Relaxed surfaces of ThRu2Si2 (Fddd)

Miller indices refer to the conventional cell with roughly a = 5.7 Å, b = 10.1 Å, c = 12.7 Å. A slab's termination, or an adsorbate's site, needn't be the most stable one. Unless it was free, the lattice is the bulk crystal's, which may come from another functional.

A (111) slab (8 Ru, 8 Si and 4 Th atoms), relaxed in RPBE:
20
Lattice="5.8389 0 0 1.3729 6.9209 0 0 0 23.7129" pbc="T T F"
Si 5.46 6.68 8.105
Th 4.333 3.337 8.222
Ru 1.073 4.931 8.615
Si 1.256 2.705 9.157
Ru 5.745 0.826 9.489
Ru 2.81 0.99 9.608
Si 2.867 6.011 9.834
Ru 2.923 3.791 10.608
Si 4.461 1.963 11.052
Th 5.721 5.425 11.18
Th 1.491 1.496 12.533
Si 2.751 4.958 12.661
Ru 4.288 3.13 13.105
Si 4.344 0.91 13.879
Ru 4.402 5.93 14.105
Ru 1.467 6.095 14.224
Si 5.956 4.215 14.556
Ru 6.139 1.989 15.098
Th 2.879 3.583 15.49
Si 1.751 0.241 15.608

A (111) slab with H added as an adsorbate (1 H, 16 Ru, 16 Si and 8 Th atoms), relaxed in RPBE with the first 20 atoms held:
41
Lattice="-4.466 6.9209 0 -7.2118 -6.9209 0 0 0 23.7129" pbc="T T F"
Si -7.59 -0.241 6.855
Si -1.751 -0.241 6.855
Th -8.718 -3.583 6.972
Th -7.345 3.337 6.972
Ru -6.139 -1.989 7.365
Ru -4.766 4.931 7.365
Si -5.956 -4.215 7.907
Si -4.583 2.705 7.907
Ru -7.306 -6.095 8.239
Ru -5.933 0.826 8.239
Ru -8.868 0.99 8.358
Ru -3.029 0.99 8.358
Si -10.183 -0.91 8.584
Si -4.344 -0.91 8.584
Ru -4.288 -3.13 9.358
Ru -2.915 3.791 9.358
Si -7.217 1.963 9.802
Si -1.378 1.963 9.802
Th -7.33 -1.496 9.93
Th -5.957 5.425 9.93
Th -4.355 1.478 11.222
Th -5.742 -5.413 11.311
Si -10.325 -1.998 11.432
Si -4.491 -1.999 11.432
Ru -8.777 -3.814 11.867
Ru -7.392 3.101 11.859
Si -7.374 0.938 12.734
Si -1.527 0.917 12.731
Ru -8.654 -1.005 12.858
Ru -2.813 -1.026 12.86
Ru -5.739 -0.763 12.977
Si -5.643 4.155 13.048
Ru -4.362 6.102 13.008
Si -7.053 -2.707 13.217
Ru -6.908 -4.908 13.877
Ru -5.552 2.042 14.028
Th -4.316 -3.258 14.284
Si -4.068 0.266 14.335
Th -2.942 3.616 14.295
Si -9.9 0.274 14.36
H -5.126 3.005 15.367

A (111) slab with N added as an adsorbate (1 N, 16 Ru, 16 Si and 8 Th atoms), relaxed in RPBE with the first 20 atoms held:
41
Lattice="-4.466 6.9209 0 -7.2118 -6.9209 0 0 0 23.7129" pbc="T T F"
Si -7.59 -0.241 6.855
Si -1.751 -0.241 6.855
Th -8.718 -3.583 6.972
Th -7.345 3.337 6.972
Ru -6.139 -1.989 7.365
Ru -4.766 4.931 7.365
Si -5.956 -4.215 7.907
Si -4.583 2.705 7.907
Ru -7.306 -6.095 8.239
Ru -5.933 0.826 8.239
Ru -8.868 0.99 8.358
Ru -3.029 0.99 8.358
Si -10.183 -0.91 8.584
Si -4.344 -0.91 8.584
Ru -4.288 -3.13 9.358
Ru -2.915 3.791 9.358
Si -7.217 1.963 9.802
Si -1.378 1.963 9.802
Th -7.33 -1.496 9.93
Th -5.957 5.425 9.93
Th -5.709 -5.442 11.271
Th -4.351 1.532 11.27
Si -4.459 -1.98 11.428
Si -10.302 -2.025 11.457
Ru -7.361 3.114 11.83
Ru -8.723 -3.82 11.861
Si -7.294 0.927 12.736
Si -1.487 0.935 12.738
Ru -8.607 -0.992 12.831
Ru -2.75 -1.011 12.803
Ru -5.647 -0.791 13.04
Ru -4.289 6.166 12.991
Si -5.569 4.207 13.123
Si -6.983 -2.692 13.182
Ru -6.858 -4.877 13.874
Ru -5.529 2.044 13.868
Th -4.208 -3.392 14.238
Si -3.907 0.236 14.362
Si -9.831 0.314 14.351
Th -2.775 3.631 14.475
N -3.796 1.801 15.11

A (111) slab with N added as an adsorbate (1 N, 16 Ru, 16 Si and 8 Th atoms), relaxed in RPBE with the first 20 atoms held:
41
Lattice="-4.466 6.9209 0 -7.2118 -6.9209 0 0 0 23.7129" pbc="T T F"
Si -7.59 -0.241 6.855
Si -1.751 -0.241 6.855
Th -8.718 -3.583 6.972
Th -7.345 3.337 6.972
Ru -6.139 -1.989 7.365
Ru -4.766 4.931 7.365
Si -5.956 -4.215 7.907
Si -4.583 2.705 7.907
Ru -7.306 -6.095 8.239
Ru -5.933 0.826 8.239
Ru -8.868 0.99 8.358
Ru -3.029 0.99 8.358
Si -10.183 -0.91 8.584
Si -4.344 -0.91 8.584
Ru -4.288 -3.13 9.358
Ru -2.915 3.791 9.358
Si -7.217 1.963 9.802
Si -1.378 1.963 9.802
Th -7.33 -1.496 9.93
Th -5.957 5.425 9.93
Th -5.714 -5.416 11.29
Th -4.36 1.472 11.291
Si -10.273 -1.948 11.387
Si -4.506 -2.03 11.465
Ru -8.763 -3.79 11.849
Ru -7.369 3.112 11.836
Si -7.278 0.89 12.595
Si -1.536 0.913 12.602
Ru -8.619 -1 12.846
Ru -2.855 -0.96 12.903
Ru -4.382 6.093 12.928
Ru -5.704 -0.836 13.08
Si -5.734 4.229 13.207
Si -7.042 -2.757 13.265
Ru -6.953 -4.989 13.837
Ru -5.54 2.042 13.874
Th -2.973 3.694 14.225
Th -4.279 -3.534 14.391
Si -9.949 0.191 14.366
Si -4.029 0.405 14.489
N -4.232 -1.343 14.657

A (101) slab (16 Ru, 16 Si and 8 Th atoms), relaxed in RPBE:
40
Lattice="7.0558 0 0 0 10.213 0 0 0 24.5899" pbc="T T F"
Ru 4.903 1.443 8.071
Ru 1.376 8.77 8.071
Si 2.778 0.509 8.337
Si 6.306 9.704 8.337
Si 6.354 3.272 8.419
Si 2.826 6.941 8.419
Th 2.939 3.571 8.677
Th 6.467 6.642 8.677
Ru 0.684 1.322 8.967
Ru 4.212 8.891 8.967
Ru 0.426 3.85 10.4
Ru 3.954 6.363 10.4
Th 5.263 1.328 10.907
Th 1.735 8.885 10.907
Si 1.685 1.907 11.017
Si 5.212 8.306 11.017
Si 5.337 4.506 11.077
Si 1.809 5.707 11.077
Ru 3.154 3.789 11.56
Ru 6.682 6.424 11.56
Ru 2.766 1.317 13.03
Ru 6.294 8.895 13.03
Si 0.583 0.601 13.513
Si 4.111 9.612 13.513
Si 4.235 3.2 13.573
Si 0.707 7.013 13.573
Th 0.657 3.778 13.682
Th 4.185 6.435 13.682
Ru 5.493 1.257 14.19
Ru 1.965 8.956 14.19
Ru 5.235 3.785 15.623
Ru 1.707 6.428 15.623
Th 2.981 1.536 15.913
Th 6.509 8.677 15.913
Si 6.622 1.834 16.171
Si 3.094 8.379 16.171
Si 3.142 4.598 16.252
Si 6.67 5.615 16.252
Ru 1.016 3.664 16.519
Ru 4.544 6.549 16.519

A (101) slab with H added as an adsorbate (1 H, 16 Ru, 16 Si and 8 Th atoms), relaxed in RPBE with the first 20 atoms held:
41
Lattice="7.0558 0 0 0 10.213 0 0 0 24.5899" pbc="T T F"
Ru 4.903 1.443 6.821
Ru 1.376 8.77 6.821
Si 2.778 0.509 7.087
Si 6.306 9.704 7.087
Si 6.354 3.272 7.169
Si 2.826 6.941 7.169
Th 2.939 3.571 7.427
Th 6.467 6.642 7.427
Ru 0.684 1.322 7.717
Ru 4.212 8.891 7.717
Ru 0.426 3.85 9.15
Ru 3.954 6.363 9.15
Th 5.263 1.328 9.657
Th 1.735 8.885 9.657
Si 1.685 1.907 9.767
Si 5.337 4.506 9.827
Si 1.809 5.707 9.827
Si 5.212 8.306 9.767
Ru 3.154 3.789 10.31
Ru 6.682 6.424 10.31
Ru 2.753 1.317 11.782
Ru 6.292 8.893 11.786
Si 0.589 0.586 12.279
Si 4.209 3.199 12.339
Si 0.699 7.006 12.324
Si 4.103 9.608 12.253
Th 0.644 3.769 12.409
Th 4.17 6.429 12.42
Ru 5.498 1.263 12.899
Ru 1.967 8.947 12.963
Ru 5.214 3.776 14.392
Ru 1.689 6.392 14.365
Th 2.978 1.471 14.687
Th 6.472 8.647 14.669
Si 6.543 1.821 14.929
Si 3.074 8.339 14.944
Si 3.101 4.567 14.975
Si 6.646 5.591 14.993
Ru 4.517 6.511 15.268
Ru 0.99 3.613 15.38
H 1.895 2.659 16.459

A (101) slab with H added as an adsorbate (1 H, 16 Ru, 16 Si and 8 Th atoms), relaxed in RPBE with the first 20 atoms held:
41
Lattice="7.0558 0 0 0 10.213 0 0 0 24.5899" pbc="T T F"
Ru 4.903 1.443 6.821
Ru 1.376 8.77 6.821
Si 2.778 0.509 7.087
Si 6.306 9.704 7.087
Si 6.354 3.272 7.169
Si 2.826 6.941 7.169
Th 2.939 3.571 7.427
Th 6.467 6.642 7.427
Ru 0.684 1.322 7.717
Ru 4.212 8.891 7.717
Ru 0.426 3.85 9.15
Ru 3.954 6.363 9.15
Th 5.263 1.328 9.657
Th 1.735 8.885 9.657
Si 1.685 1.907 9.767
Si 5.337 4.506 9.827
Si 1.809 5.707 9.827
Si 5.212 8.306 9.767
Ru 3.154 3.789 10.31
Ru 6.682 6.424 10.31
Ru 2.754 1.317 11.769
Ru 6.288 8.889 11.782
Si 0.571 0.591 12.276
Si 4.204 3.194 12.341
Si 0.68 7.007 12.349
Si 4.1 9.614 12.284
Th 0.633 3.755 12.43
Th 4.186 6.447 12.444
Ru 5.477 1.256 12.936
Ru 1.95 8.964 12.939
Ru 5.211 3.751 14.386
Ru 1.672 6.473 14.42
Th 2.908 1.473 14.676
Th 6.511 8.676 14.697
Si 6.615 1.814 14.925
Si 3.12 4.599 14.983
Si 6.631 5.599 14.967
Si 3.063 8.421 14.984
Ru 0.993 3.674 15.246
Ru 4.518 6.567 15.209
H 2.818 9.637 16.037

A (101) slab with N added as an adsorbate (1 N, 16 Ru, 16 Si and 8 Th atoms), relaxed in RPBE with the first 20 atoms held:
41
Lattice="7.0558 0 0 0 10.213 0 0 0 24.5899" pbc="T T F"
Ru 4.903 1.443 6.821
Ru 1.376 8.77 6.821
Si 2.778 0.509 7.087
Si 6.306 9.704 7.087
Si 6.354 3.272 7.169
Si 2.826 6.941 7.169
Th 2.939 3.571 7.427
Th 6.467 6.642 7.427
Ru 0.684 1.322 7.717
Ru 4.212 8.891 7.717
Ru 0.426 3.85 9.15
Ru 3.954 6.363 9.15
Th 5.263 1.328 9.657
Th 1.735 8.885 9.657
Si 1.685 1.907 9.767
Si 5.337 4.506 9.827
Si 1.809 5.707 9.827
Si 5.212 8.306 9.767
Ru 3.154 3.789 10.31
Ru 6.682 6.424 10.31
Ru 6.311 8.931 11.727
Ru 2.786 1.318 11.759
Si 0.587 0.623 12.211
Si 0.707 7.064 12.284
Si 4.143 9.628 12.281
Si 4.198 3.182 12.361
Th 0.63 3.822 12.457
Th 4.178 6.482 12.509
Ru 1.997 8.947 12.877
Ru 5.524 1.26 12.999
Ru 1.66 6.38 14.301
Ru 5.207 3.825 14.363
Th 2.75 1.467 14.749
Th 6.732 8.849 14.784
Si 6.585 5.697 14.939
Si 6.556 1.956 14.979
Si 3.111 4.594 15.034
Si 2.944 8.322 15.02
Ru 0.949 3.76 15.325
Ru 4.446 6.555 15.275
N 1.829 9.678 15.344

A (101) slab with N added as an adsorbate (1 N, 16 Ru, 16 Si and 8 Th atoms), relaxed in RPBE with the first 20 atoms held:
41
Lattice="7.0558 0 0 0 10.213 0 0 0 24.5899" pbc="T T F"
Ru 4.903 1.443 6.821
Ru 1.376 8.77 6.821
Si 2.778 0.509 7.087
Si 6.306 9.704 7.087
Si 6.354 3.272 7.169
Si 2.826 6.941 7.169
Th 2.939 3.571 7.427
Th 6.467 6.642 7.427
Ru 0.684 1.322 7.717
Ru 4.212 8.891 7.717
Ru 0.426 3.85 9.15
Ru 3.954 6.363 9.15
Th 5.263 1.328 9.657
Th 1.735 8.885 9.657
Si 1.685 1.907 9.767
Si 5.337 4.506 9.827
Si 1.809 5.707 9.827
Si 5.212 8.306 9.767
Ru 3.154 3.789 10.31
Ru 6.682 6.424 10.31
Ru 2.763 1.28 11.727
Ru 6.276 8.889 11.781
Si 4.079 9.58 12.235
Si 0.606 0.559 12.325
Si 4.183 3.173 12.33
Th 0.701 3.779 12.442
Th 4.172 6.424 12.404
Si 0.616 7.02 12.417
Ru 5.491 1.25 12.839
Ru 1.955 8.929 12.963
Ru 5.278 3.737 14.314
Ru 1.741 6.415 14.388
Th 3.148 1.313 14.771
Si 6.721 1.826 14.781
Si 3.135 4.504 14.898
Si 3.156 8.35 14.919
Th 6.126 8.817 14.895
Si 6.713 5.598 14.97
Ru 4.552 6.415 15.182
Ru 1.012 3.66 15.277
N 4.132 9.69 15.633
